Relaxed surfaces of Hf3Si (P42/n)

Miller indices refer to the conventional cell with roughly a = 10.9 Å, c = 5.4 Å. A slab's termination, or an adsorbate's site, needn't be the most stable one. Unless it was free, the lattice is the bulk crystal's, which may come from another functional.

A (110) slab (48 Hf and 16 Si atoms), relaxed in r2SCAN with the first 24 atoms held:
64
Lattice="5.3825 0 0 0 15.3397 0 0 0 29.1508" pbc="T T F"
Hf 1.305 3.557 12.402
Hf 4.078 11.227 12.402
Hf 2.544 6.389 12.458
Hf 2.838 14.059 12.458
Hf 5.235 0.845 12.893
Si 5.188 5.777 12.858
Hf 0.147 8.515 12.893
Si 0.195 13.447 12.858
Si 2.496 1.245 13.505
Si 2.886 8.915 13.505
Hf 3.897 3.633 13.981
Hf 1.485 11.303 13.981
Hf 1.206 5.302 15.246
Hf 3.996 6.88 15.17
Hf 4.177 12.971 15.246
Hf 1.387 14.55 15.17
Hf 1.206 2.368 15.649
Hf 4.177 10.038 15.649
Hf 3.996 0.789 15.725
Hf 1.387 8.459 15.725
Hf 3.897 4.037 16.914
Hf 1.485 11.707 16.914
Si 2.496 6.425 17.39
Si 2.886 14.095 17.39
Hf 1.471 7.003 7.512
Hf 3.912 14.673 7.512
Hf 4.406 5.332 7.864
Hf 0.977 13.001 7.864
Hf 1.275 0.685 8.019
Hf 4.108 8.355 8.019
Hf 3.999 2.288 8.166
Hf 1.383 9.957 8.166
Hf 1.5 4.008 9.18
Hf 3.882 11.678 9.18
Si 2.905 6.418 9.747
Si 2.478 14.088 9.747
Hf 0.187 6.798 10.296
Hf 5.195 14.468 10.296
Si 0.177 1.866 10.367
Si 5.206 9.536 10.367
Hf 2.792 1.265 10.751
Hf 4.09 4.098 10.79
Hf 2.59 8.934 10.751
Hf 1.293 11.768 10.79
Si 5.198 1.878 18.027
Hf 5.231 6.823 18.017
Si 0.185 9.548 18.027
Hf 0.151 14.493 18.017
Hf 2.548 1.283 18.422
Hf 2.834 8.953 18.422
Hf 1.305 4.117 18.492
Hf 4.078 11.787 18.492
Hf 4.068 3.556 19.992
Hf 1.315 11.226 19.992
Hf 2.766 6.409 20.186
Hf 2.617 14.079 20.186
Hf 0.078 0.89 20.562
Si 0.112 5.826 20.587
Hf 5.305 8.56 20.562
Si 5.27 13.496 20.587
Si 2.777 1.307 21.154
Si 2.605 8.976 21.154
Hf 1.429 3.624 21.428
Hf 3.954 11.294 21.428

A (110) slab (48 Hf and 16 Si atoms), relaxed in r2SCAN:
64
Lattice="5.3825 0 0 0 15.3397 0 0 0 28.7609" pbc="T T F"
Hf 4.106 3.549 7.736
Hf 1.276 11.218 7.736
Hf 2.803 6.382 7.795
Hf 2.579 14.052 7.795
Si 0.111 5.84 7.891
Si 5.272 13.51 7.891
Hf 0.12 0.864 8.096
Hf 5.262 8.534 8.096
Si 2.84 1.287 8.516
Si 2.542 8.957 8.516
Hf 1.455 3.707 9.089
Hf 3.928 11.377 9.089
Hf 4.075 5.277 10.348
Hf 1.307 6.939 10.274
Hf 1.307 12.947 10.348
Hf 4.076 14.609 10.274
Hf 4.225 2.394 10.693
Hf 1.158 10.064 10.693
Hf 1.409 0.764 10.816
Hf 3.973 8.434 10.816
Hf 1.475 4.033 12.027
Hf 3.907 11.703 12.027
Si 2.834 6.44 12.49
Si 2.548 14.11 12.49
Si 0.206 1.892 13.127
Hf 0.104 6.832 13.11
Si 5.177 9.562 13.127
Hf 5.279 14.502 13.11
Hf 2.848 1.291 13.536
Hf 2.535 8.961 13.536
Hf 4.079 4.117 13.574
Hf 1.304 11.787 13.574
Hf 1.304 3.553 15.187
Hf 2.535 6.378 15.225
Hf 4.079 11.223 15.187
Hf 2.848 14.048 15.225
Si 5.177 5.778 15.634
Si 0.206 13.448 15.634
Hf 5.279 0.838 15.651
Hf 0.104 8.507 15.651
Si 2.548 1.23 16.271
Si 2.834 8.9 16.271
Hf 3.907 3.637 16.734
Hf 1.475 11.307 16.734
Hf 3.973 6.906 17.945
Hf 1.409 14.576 17.945
Hf 1.158 5.276 18.067
Hf 4.225 12.946 18.067
Hf 1.307 2.393 18.413
Hf 4.075 10.062 18.413
Hf 4.076 0.731 18.487
Hf 1.307 8.4 18.487
Hf 3.928 3.963 19.672
Hf 1.455 11.632 19.672
Si 2.542 6.383 20.245
Si 2.84 14.053 20.245
Hf 5.262 6.806 20.665
Hf 0.12 14.476 20.665
Si 5.272 1.829 20.87
Si 0.111 9.499 20.87
Hf 2.579 1.288 20.966
Hf 1.276 4.121 21.024
Hf 2.803 8.957 20.966
Hf 4.106 11.791 21.024

A (100) slab (24 Hf and 8 Si atoms), relaxed in r2SCAN:
32
Lattice="5.3825 0 0 0 10.8468 0 0 0 25.2312" pbc="T T F"
Hf 2.708 4.342 7.623
Si 0.098 4.946 7.603
Hf 4.31 9.035 8.312
Hf 1.427 7.244 8.462
Hf 5.237 2.481 8.765
Hf 1.431 10.507 9.14
Si 2.539 2.254 9.287
Hf 4.05 6.136 9.602
Hf 1.327 4.687 10.284
Si 2.862 8.568 10.435
Hf 4.061 0.304 10.541
Hf 0.15 8.425 11.053
Hf 3.955 3.571 11.428
Hf 1.165 1.554 11.621
Si 5.195 5.901 12.205
Hf 2.542 6.604 12.341
Hf 2.542 9.666 12.89
Si 5.195 10.369 13.026
Hf 1.165 3.869 13.61
Hf 3.955 1.852 13.803
Hf 0.15 7.845 14.179
Hf 4.061 5.119 14.691
Si 2.862 7.702 14.796
Hf 1.327 0.736 14.948
Hf 4.05 10.134 15.629
Si 2.539 3.17 15.945
Hf 1.431 5.763 16.091
Hf 5.237 2.943 16.466
Hf 1.427 9.027 16.769
Hf 4.31 7.235 16.919
Si 0.098 0.477 17.628
Hf 2.708 1.081 17.608

A (001) slab (48 Hf and 16 Si atoms), relaxed in r2SCAN:
64
Lattice="10.8468 0 0 0 10.8468 0 0 0 26.0594" pbc="T T F"
Si 8.628 5.879 7.833
Hf 6.78 7.814 7.773
Hf 9.491 8.456 7.773
Si 7.643 10.391 7.833
Hf 0.343 6.263 8.933
Hf 5.08 10.007 8.933
Hf 10.074 0.351 9.03
Hf 6.196 5.072 9.03
Hf 3.616 7.033 9.018
Hf 1.808 9.237 9.018
Hf 7.076 1.687 9.358
Hf 9.194 3.736 9.358
Hf 3.017 1.113 10.245
Hf 2.406 4.31 10.245
Si 5.94 7.69 10.226
Si 10.33 8.58 10.226
Si 0.561 2.313 10.419
Si 4.863 3.11 10.419
Hf 8.43 6.608 10.504
Hf 7.84 9.662 10.504
Hf 1.549 7.227 11.486
Hf 3.875 9.043 11.486
Hf 4.678 5.782 11.62
Hf 0.746 10.488 11.62
Hf 5.74 0.685 11.682
Hf 9.071 1.524 11.677
Hf 7.199 3.9 11.677
Hf 10.531 4.739 11.682
Si 3.142 0.468 12.847
Si 2.282 4.956 12.847
Hf 6.632 7.854 12.943
Hf 9.638 8.416 12.943
Hf 1.209 2.43 13.117
Hf 4.215 2.993 13.117
Si 8.565 5.891 13.213
Si 7.705 10.379 13.213
Hf 10.101 0.359 14.44
Hf 6.169 5.064 14.44
Hf 0.316 6.108 14.378
Hf 3.647 6.947 14.382
Hf 1.776 9.323 14.382
Hf 5.107 10.162 14.378
Hf 6.972 1.804 14.573
Hf 9.298 3.619 14.573
Hf 3.007 1.185 15.556
Hf 2.416 4.239 15.556
Si 5.984 7.736 15.641
Si 10.286 8.534 15.641
Si 0.516 2.266 15.833
Si 4.907 3.157 15.833
Hf 8.44 6.537 15.815
Hf 7.83 9.734 15.815
Hf 1.653 7.111 16.702
Hf 3.771 9.16 16.702
Hf 9.039 1.61 17.041
Hf 7.231 3.814 17.041
Hf 4.651 5.775 17.029
Hf 0.772 10.495 17.029
Hf 5.766 0.84 17.126
Hf 10.504 4.584 17.126
Si 3.204 0.456 18.226
Si 2.219 4.968 18.226
Hf 1.356 2.39 18.286
Hf 4.067 3.033 18.286

A (120) slab (72 Hf and 24 Si atoms), relaxed in r2SCAN:
96
Lattice="5.3825 0 0 0 24.2542 0 0 0 28.8006" pbc="T T F"
Hf 4.101 17.022 7.629
Si 2.629 14.715 7.782
Hf 1.365 7.133 8.007
Si 0.121 11.445 8.15
Hf 2.668 21.865 8.227
Hf 1.235 4.103 8.349
Hf 5.346 14.205 8.343
Hf 1.246 0.468 8.378
Hf 3.998 5.684 8.373
Si 5.347 22.346 8.436
Hf 0.16 19.633 8.506
Hf 4.227 8.95 8.568
Hf 2.825 12.074 8.55
Si 2.855 19.21 8.734
Hf 3.681 2.639 9.157
Hf 1.372 16.891 9.173
Hf 1.398 9.699 9.944
Hf 3.961 24.175 10.196
Si 2.852 7.427 10.274
Hf 2.825 14.509 10.49
Si 5.15 4.326 10.633
Hf 4.13 17.519 10.585
Hf 4.082 21.012 10.716
Hf 0.114 7.026 10.796
Hf 5.229 12.378 10.753
Hf 1.363 22.697 10.762
Hf 1.145 1.86 10.864
Si 0.174 15.089 10.924
Hf 2.491 4.839 11.052
Si 2.498 11.919 11.285
Hf 1.54 19.533 11.321
Hf 3.999 9.681 11.594
Hf 3.996 2.468 12.403
Si 2.512 0.206 12.632
Hf 1.517 16.845 12.554
Hf 2.533 7.294 12.98
Si 0.204 21.27 12.972
Hf 1.198 10.265 13.059
Hf 1.308 13.702 13.151
Hf 4.051 15.343 13.173
Hf 5.252 24.004 13.197
Hf 0.136 5.126 13.263
Hf 4.165 18.837 13.262
Si 5.183 7.858 13.413
Hf 2.85 21.826 13.439
Hf 3.891 12.229 13.716
Si 2.868 4.676 13.802
Hf 1.374 2.421 14.071
Hf 1.374 19.408 14.73
Si 2.868 17.153 14.999
Hf 3.891 9.6 15.085
Hf 2.85 0.003 15.362
Si 5.183 13.971 15.388
Hf 4.165 2.992 15.539
Hf 0.136 16.703 15.537
Hf 4.051 6.485 15.627
Hf 1.308 8.127 15.649
Hf 5.252 22.079 15.603
Hf 1.198 11.563 15.741
Si 0.204 0.559 15.828
Hf 2.533 14.535 15.821
Hf 1.517 4.983 16.247
Si 2.512 21.622 16.169
Hf 3.996 19.361 16.397
Hf 3.999 12.148 17.206
Hf 1.54 2.295 17.479
Si 2.498 9.909 17.516
Hf 2.491 16.99 17.748
Si 0.174 6.74 17.877
Hf 1.145 19.969 17.937
Hf 5.229 9.451 18.047
Hf 0.114 14.803 18.005
Hf 1.363 23.386 18.039
Hf 4.082 0.817 18.085
Hf 4.13 4.31 18.216
Si 5.15 17.503 18.168
Hf 2.825 7.32 18.31
Si 2.852 14.402 18.527
Hf 3.961 21.908 18.604
Hf 1.398 12.13 18.857
Hf 1.372 4.938 19.628
Hf 3.681 19.19 19.644
Si 2.855 2.619 20.067
Hf 4.227 12.879 20.233
Hf 0.16 2.196 20.295
Hf 2.825 9.755 20.25
Hf 3.998 16.145 20.428
Hf 1.246 21.361 20.422
Si 5.347 23.737 20.364
Hf 5.346 7.624 20.457
Hf 1.235 17.726 20.451
Hf 2.668 24.218 20.573
Si 0.121 10.384 20.65
Hf 1.365 14.696 20.793
Si 2.629 7.114 21.018
Hf 4.101 4.806 21.171

A (101) slab (72 Hf and 24 Si atoms), relaxed in r2SCAN:
96
Lattice="10.8468 0 0 0 12.1089 0 0 0 28.9196" pbc="T T F"
Si 2.312 0.857 7.558
Hf 7.238 9.403 7.734
Hf 7.898 6.195 7.869
Hf 1.866 3.47 8.058
Hf 4.766 2.126 8.314
Si 10.407 5.254 8.349
Hf 10.054 8.1 8.313
Hf 4.224 11.158 8.302
Hf 1.312 10.631 8.617
Hf 10.575 1.098 8.704
Si 6.005 4.514 8.76
Hf 5.156 7.197 8.773
Hf 8.493 3.389 9.04
Hf 7.258 0.341 9.114
Hf 1.718 6.462 9.506
Si 3.17 8.95 9.485
Si 7.731 7.925 9.801
Hf 9.051 10.362 10.079
Hf 2.451 1.417 10.27
Hf 3.699 4.4 10.297
Hf 5.821 9.72 10.391
Si 4.942 0.292 10.504
Hf 0.38 3.651 10.524
Hf 9.688 6.333 10.846
Hf 6.215 2.633 10.925
Si 0.511 11.634 10.896
Hf 0.696 8.756 10.977
Hf 6.634 5.816 11.107
Hf 9.291 1.296 11.407
Hf 3.934 7.416 11.638
Hf 3.011 10.764 11.593
Si 8.602 3.941 11.668
Hf 6.958 11.826 12.357
Si 2.268 3.231 12.456
Hf 7.839 8.507 12.5
Hf 1.56 5.882 12.603
Hf 4.229 1.365 12.993
Hf 4.693 4.516 13.146
Hf 10.114 10.552 13.079
Si 10.359 7.724 13.231
Hf 1.213 0.82 13.251
Hf 10.485 3.483 13.565
Si 5.909 6.903 13.621
Hf 5.055 9.582 13.608
Hf 7.248 2.766 13.83
Hf 8.443 5.781 13.786
Hf 1.832 8.929 14.057
Si 3.171 11.359 14.397
Si 7.676 10.32 14.522
Hf 9.015 0.641 14.862
Hf 2.403 3.789 15.133
Hf 3.598 6.805 15.09
Si 4.938 2.668 15.299
Hf 5.792 12.097 15.312
Hf 0.362 6.087 15.355
Si 0.488 1.847 15.688
Hf 9.634 8.75 15.668
Hf 6.154 5.055 15.774
Hf 0.733 11.127 15.841
Hf 6.618 8.206 15.926
Hf 9.286 3.689 16.317
Hf 3.008 1.064 16.42
Si 8.579 6.339 16.464
Hf 3.889 9.853 16.562
Hf 6.913 2.155 17.282
Si 2.245 5.629 17.252
Hf 7.836 10.915 17.327
Hf 1.556 8.274 17.513
Hf 4.213 3.755 17.813
Hf 10.151 0.814 17.943
Hf 4.632 6.937 17.995
Si 10.336 10.046 18.024
Hf 1.159 3.237 18.074
Hf 10.467 5.919 18.395
Si 5.905 9.278 18.415
Hf 5.026 11.959 18.529
Hf 7.148 5.171 18.623
Hf 8.396 8.153 18.65
Hf 1.796 11.317 18.841
Si 3.116 1.646 19.118
Si 7.677 0.62 19.435
Hf 9.128 3.109 19.414
Hf 3.589 9.23 19.805
Hf 2.354 6.181 19.88
Hf 5.691 2.373 20.147
Si 4.842 5.056 20.16
Hf 0.272 8.473 20.216
Hf 9.535 11.048 20.303
Hf 0.793 1.471 20.606
Si 0.44 4.316 20.571
Hf 6.081 7.444 20.606
Hf 6.623 10.521 20.617
Hf 8.981 6.1 20.861
Hf 2.949 3.376 21.051
Hf 3.609 0.167 21.186
Si 8.535 8.714 21.362

A (210) slab (72 Hf and 24 Si atoms), relaxed in r2SCAN:
96
Lattice="5.3825 0 0 0 24.2542 0 0 0 29.0805" pbc="T T F"
Si 2.871 22.315 7.559
Si 0.312 13.653 7.76
Hf 1.088 5.035 7.912
Hf 3.021 14.106 7.934
Hf 3.902 6.697 8.055
Hf 4.046 19.83 8.06
Hf 0.115 22.596 8.186
Hf 1.542 11.37 8.359
Hf 5.293 16.223 8.733
Hf 3.938 3.489 8.793
Si 5.26 0.962 8.963
Hf 1.302 7.912 9.003
Hf 2.625 0.253 9.157
Si 2.57 16.357 9.343
Hf 1.346 18.823 9.358
Hf 3.969 9.326 9.606
Si 2.499 5.508 10.037
Hf 4.24 12.237 10.031
Hf 2.561 21.547 10.139
Hf 1.32 2.937 10.227
Si 5.214 20.881 10.272
Hf 1.368 13.842 10.36
Hf 5.222 5.668 10.649
Hf 4.025 18.415 10.638
Hf 1.46 10.57 11.133
Hf 0.154 23.477 11.111
Hf 4.027 15.13 11.302
Hf 4.057 1.975 11.449
Si 0.147 8.214 11.6
Hf 2.779 7.544 11.797
Hf 1.177 16.737 11.761
Si 2.887 23.69 11.806
Si 2.86 12.72 12.365
Hf 1.133 19.639 12.41
Hf 2.827 4.547 12.561
Si 0.172 3.869 12.724
Hf 4.048 10.189 12.739
Hf 4.014 21.255 12.823
Hf 1.537 1.535 13.099
Hf 0.132 12.912 13.055
Hf 3.905 17.937 13.55
Hf 5.226 6.444 13.672
Hf 1.374 22.558 13.805
Si 5.178 15.518 13.895
Hf 1.277 9.165 14.08
Hf 2.537 14.824 14.093
Hf 4.13 24.021 14.249
Si 2.491 6.61 14.355
Si 2.491 20.07 14.726
Hf 4.13 2.659 14.831
Hf 2.537 11.856 14.987
Hf 1.277 17.515 15
Si 5.178 11.161 15.186
Hf 1.374 4.122 15.276
Hf 5.226 20.236 15.409
Hf 3.905 8.742 15.531
Hf 1.537 0.891 15.982
Hf 0.132 13.768 16.026
Hf 4.014 5.425 16.257
Hf 4.048 16.491 16.341
Si 0.172 22.811 16.357
Hf 2.827 22.133 16.52
Hf 1.133 7.04 16.671
Si 2.86 13.96 16.716
Si 2.887 2.989 17.275
Hf 1.177 9.942 17.319
Hf 2.779 19.136 17.283
Si 0.147 18.465 17.48
Hf 4.057 0.45 17.631
Hf 4.027 11.55 17.779
Hf 1.46 16.11 17.947
Hf 0.154 3.203 17.969
Hf 4.025 8.265 18.443
Hf 5.222 21.012 18.431
Hf 1.368 12.838 18.721
Si 5.214 5.799 18.809
Hf 2.561 5.132 18.941
Hf 1.32 23.742 18.853
Hf 4.24 14.443 19.05
Si 2.499 21.172 19.043
Hf 3.969 17.353 19.474
Hf 1.346 7.856 19.722
Si 2.57 10.322 19.738
Hf 2.625 2.172 19.923
Si 5.26 1.463 20.117
Hf 1.302 18.767 20.077
Hf 5.293 10.456 20.348
Hf 3.938 23.19 20.287
Hf 1.542 15.31 20.721
Hf 0.115 4.084 20.894
Hf 4.046 6.85 21.021
Hf 3.902 19.983 21.026
Hf 3.021 12.573 21.146
Hf 1.088 21.645 21.169
Si 0.312 13.026 21.32
Si 2.871 4.364 21.522

A (130) slab (72 Hf and 24 Si atoms), relaxed in r2SCAN:
96
Lattice="5.3825 0 0 0 34.3006 0 0 0 27.0474" pbc="T T F"
Hf 1.356 27.869 7.816
Hf 4.294 29.602 8.141
Hf 3.993 26.514 8.399
Hf 1.22 24.931 8.611
Hf 1.261 21.433 9.112
Hf 2.667 1.32 9.198
Hf 2.671 18.579 9.333
Hf 1.401 30.735 9.335
Si 0.061 1.904 9.353
Hf 4.124 13.728 9.403
Si 5.352 19.083 9.482
Hf 3.696 23.638 9.581
Hf 5.202 33.517 9.767
Si 2.642 11.469 9.852
Hf 0.178 16.412 9.943
Si 2.836 28.524 10.024
Si 2.875 16.031 10.231
Si 2.501 33.151 10.212
Hf 5.358 11.038 10.476
Si 0.12 8.275 10.606
Hf 0.112 28.212 10.57
Si 5.139 25.52 10.833
Hf 1.386 3.853 10.869
Hf 2.83 8.95 10.935
Hf 4.019 30.947 10.888
Hf 1.397 13.797 10.959
Hf 3.968 21.122 11.003
Hf 2.48 26.084 11.176
Hf 4.215 5.857 11.276
Hf 1.165 23.139 11.403
Hf 4.016 2.46 11.611
Hf 1.37 19.747 11.72
Hf 1.293 0.892 11.834
Hf 4.084 18.084 11.915
Hf 1.145 31.776 12.242
Hf 4.147 14.598 12.277
Hf 1.395 6.751 12.568
Hf 2.856 11.608 12.568
Hf 3.903 33.766 12.636
Hf 2.513 28.805 12.698
Hf 1.578 16.691 12.754
Si 0.205 12.228 12.932
Hf 3.999 23.953 12.855
Si 5.165 29.429 13.02
Si 2.838 4.52 13.143
Hf 5.259 9.514 13.079
Si 2.528 21.746 13.383
Hf 0.114 26.685 13.35
Hf 0.114 4.186 13.697
Si 2.528 9.124 13.665
Si 2.838 26.35 13.904
Si 5.165 1.442 14.028
Hf 5.259 21.356 13.969
Si 0.205 18.643 14.116
Hf 3.999 6.918 14.192
Hf 2.513 2.066 14.35
Hf 1.578 14.18 14.293
Hf 3.903 31.405 14.411
Hf 2.856 19.263 14.48
Hf 1.395 24.12 14.479
Hf 4.147 16.273 14.77
Hf 1.145 33.396 14.805
Hf 4.084 12.787 15.132
Hf 1.293 29.979 15.213
Hf 1.37 11.123 15.327
Hf 4.016 28.411 15.436
Hf 1.165 7.732 15.644
Hf 4.215 25.014 15.772
Hf 2.48 4.787 15.871
Hf 3.968 9.748 16.045
Hf 1.397 17.074 16.089
Hf 2.83 21.921 16.112
Si 5.139 5.35 16.215
Hf 1.386 27.018 16.178
Hf 4.019 34.224 16.159
Si 0.12 22.596 16.441
Hf 0.112 2.659 16.477
Hf 5.358 19.833 16.571
Si 2.875 14.839 16.817
Si 2.501 32.02 16.835
Si 2.836 2.346 17.023
Hf 0.178 14.459 17.105
Si 2.642 19.401 17.195
Hf 5.202 31.654 17.281
Hf 3.696 7.233 17.466
Si 5.352 11.787 17.566
Hf 4.124 17.143 17.644
Hf 1.401 0.135 17.713
Hf 2.671 12.291 17.715
Si 0.061 28.967 17.694
Hf 2.667 29.551 17.85
Hf 1.261 9.437 17.935
Hf 1.22 5.94 18.437
Hf 3.993 4.356 18.649
Hf 4.294 1.269 18.906
Hf 1.356 3.002 19.232

A (201) slab (72 Hf and 24 Si atoms), relaxed in r2SCAN:
96
Lattice="10.8468 0 0 0 15.282 0 0 0 26.686" pbc="T T F"
Hf 9.641 11.773 7.741
Hf 3.515 9.791 7.788
Hf 6.571 11.315 8.041
Hf 0.465 9.181 8.224
Hf 3.969 12.857 8.234
Hf 10.093 1.082 8.399
Hf 7.82 14.154 8.454
Hf 2.468 6.995 8.708
Hf 6.148 8.191 8.791
Si 8.584 9.633 8.931
Si 4.873 5.851 9.105
Hf 4.913 0.259 9.191
Si 3.089 2.249 9.244
Si 10.368 13.775 9.322
Hf 8.893 3.876 9.408
Si 7.557 1.369 9.474
Hf 1.549 11.768 9.482
Si 0.471 5.302 9.585
Hf 5.573 3.248 9.815
Hf 1.744 15.204 9.907
Hf 9.4 7.227 9.973
Si 5.912 13.067 10.045
Si 2.272 9.273 10.176
Hf 4.706 10.649 10.298
Hf 0.62 2.613 10.53
Hf 8.438 12.113 10.487
Hf 2.942 4.697 10.653
Hf 6.957 5.849 10.989
Hf 10.452 9.833 11.031
Hf 9.569 0.242 11.225
Hf 4.275 7.655 11.177
Hf 7.222 9.133 11.407
Hf 3.591 13.52 11.402
Hf 1.202 7.236 11.618
Hf 6.604 15.089 11.699
Hf 3.893 1.515 11.792
Hf 0.367 12.93 11.915
Hf 7.758 2.79 12.032
Hf 10.045 4.904 11.981
Hf 2.409 10.645 12.491
Hf 6.194 12.024 12.639
Si 8.573 13.473 12.841
Hf 5.03 4.169 12.872
Si 4.953 9.63 12.938
Hf 1.484 0.324 13.078
Si 10.315 2.274 13.057
Hf 9.086 7.567 13.123
Si 3.173 6.107 13.153
Si 7.674 5.152 13.533
Hf 1.761 3.692 13.563
Si 0.532 8.985 13.629
Hf 9.363 10.935 13.608
Si 5.894 1.63 13.748
Hf 5.817 7.09 13.814
Si 2.274 13.068 13.845
Hf 4.653 14.517 14.047
Hf 8.438 0.615 14.195
Hf 0.802 6.355 14.705
Hf 3.089 8.469 14.654
Hf 10.48 13.611 14.771
Hf 6.954 9.744 14.894
Hf 4.243 11.452 14.987
Hf 9.645 4.023 15.068
Hf 3.625 2.126 15.279
Hf 7.256 13.022 15.284
Hf 6.572 3.604 15.509
Hf 1.277 11.017 15.461
Hf 0.395 1.426 15.655
Hf 3.89 5.41 15.697
Hf 7.904 6.563 16.033
Hf 10.227 8.647 16.156
Hf 2.409 14.428 16.199
Hf 6.14 0.61 16.388
Si 8.575 1.987 16.51
Si 4.935 13.474 16.641
Hf 1.447 4.033 16.713
Hf 9.103 11.338 16.779
Hf 5.274 8.012 16.871
Si 10.375 5.957 17.101
Si 3.29 9.89 17.212
Hf 9.298 14.774 17.204
Hf 1.954 7.383 17.278
Si 7.758 9.01 17.442
Si 0.479 12.767 17.364
Hf 5.934 11.001 17.495
Si 5.974 5.409 17.581
Si 2.262 1.626 17.755
Hf 4.699 3.068 17.895
Hf 8.379 4.264 17.978
Hf 3.027 12.387 18.232
Hf 0.754 10.177 18.287
Hf 10.382 2.078 18.462
Hf 6.878 13.684 18.452
Hf 4.276 15.226 18.645
Hf 7.332 1.468 18.898
Hf 1.206 14.769 18.945

A (111) slab (72 Hf and 24 Si atoms), relaxed in r2SCAN:
96
Lattice="12.1089 0 0 2.3926 11.8702 0 0 0 27.9282" pbc="T T F"
Hf 11.587 4.868 7.826
Si 11.889 2.14 7.931
Hf 4.176 7.868 8.04
Hf 8.604 5.999 8.111
Si 6.891 8.09 8.225
Hf 2.398 2.999 8.286
Si 4.136 5.075 8.341
Hf 3.675 11.752 8.318
Hf 11.019 7.972 8.579
Si 11.325 10.775 8.584
Hf 8.682 10.168 8.789
Hf 4.633 0.778 8.857
Hf 9.517 3.202 8.866
Hf 13.735 9.508 9.047
Hf 6.268 3.555 9.194
Hf 1.729 6.079 9.286
Hf 10.738 0.497 9.898
Hf 7.587 0.876 10.04
Hf 5.592 9.785 9.961
Hf 5.778 6.37 10.142
Hf 12.479 3.368 10.425
Si 8.171 5.012 10.526
Hf 8.472 7.894 10.533
Hf 10.787 5.785 10.63
Hf 2.537 1.069 10.787
Si 3.147 10.88 10.846
Hf 3.586 4.044 10.913
Si 12.614 7.904 10.905
Hf 3.384 8.059 11.068
Hf 10.69 9.876 11.131
Si 5.273 1.863 11.219
Hf 7.709 11.022 11.576
Hf 9.349 2.928 11.93
Si 9.419 0.233 12.284
Hf 6.311 4.09 12.39
Hf 1.569 5.893 12.396
Si 4.396 6.06 12.621
Hf 13.442 9.887 12.608
Hf 12.131 1.031 12.663
Si 1.8 3.074 12.738
Hf 6.232 8.156 12.894
Hf 8.612 6.021 13.008
Si 8.866 8.872 13.039
Hf 4.621 10.627 13.139
Hf 7.081 1.184 13.273
Hf 11.277 7.592 13.371
Hf 3.918 1.553 13.598
Hf 11.46 4.155 13.601
Hf 3.188 7.835 14.327
Hf 10.729 10.437 14.33
Hf 3.37 4.397 14.557
Hf 7.566 10.805 14.655
Hf 10.026 1.363 14.79
Si 5.781 3.117 14.889
Hf 6.036 5.968 14.921
Hf 8.415 3.834 15.035
Si 12.848 8.916 15.191
Hf 1.205 2.103 15.32
Si 10.251 5.93 15.307
Hf 2.517 10.959 15.265
Hf 13.078 6.097 15.532
Hf 8.336 7.9 15.538
Si 5.228 11.756 15.644
Hf 5.298 9.062 15.998
Hf 6.939 0.968 16.352
Si 9.375 10.127 16.709
Hf 3.958 2.114 16.797
Hf 11.263 3.931 16.861
Si 2.033 4.085 17.023
Hf 11.061 7.945 17.015
Si 11.501 1.11 17.082
Hf 12.111 10.92 17.142
Hf 3.86 6.205 17.298
Hf 6.175 4.096 17.395
Si 6.476 6.978 17.403
Hf 2.168 8.621 17.504
Hf 8.869 5.619 17.786
Hf 7.06 11.114 17.888
Hf 9.055 2.205 17.967
Hf 3.909 11.492 18.03
Hf 12.918 5.91 18.642
Hf 8.379 8.434 18.735
Hf 0.913 2.481 18.882
Hf 5.965 1.822 19.14
Hf 5.131 8.787 19.062
Hf 10.014 11.212 19.071
Si 3.322 1.215 19.344
Hf 3.629 4.017 19.349
Hf 10.972 0.237 19.61
Si 10.512 6.915 19.587
Hf 12.25 8.99 19.642
Si 7.757 3.9 19.703
Hf 6.043 5.991 19.817
Hf 10.471 4.122 19.888
Si 2.759 9.849 19.997
Hf 3.06 7.122 20.102
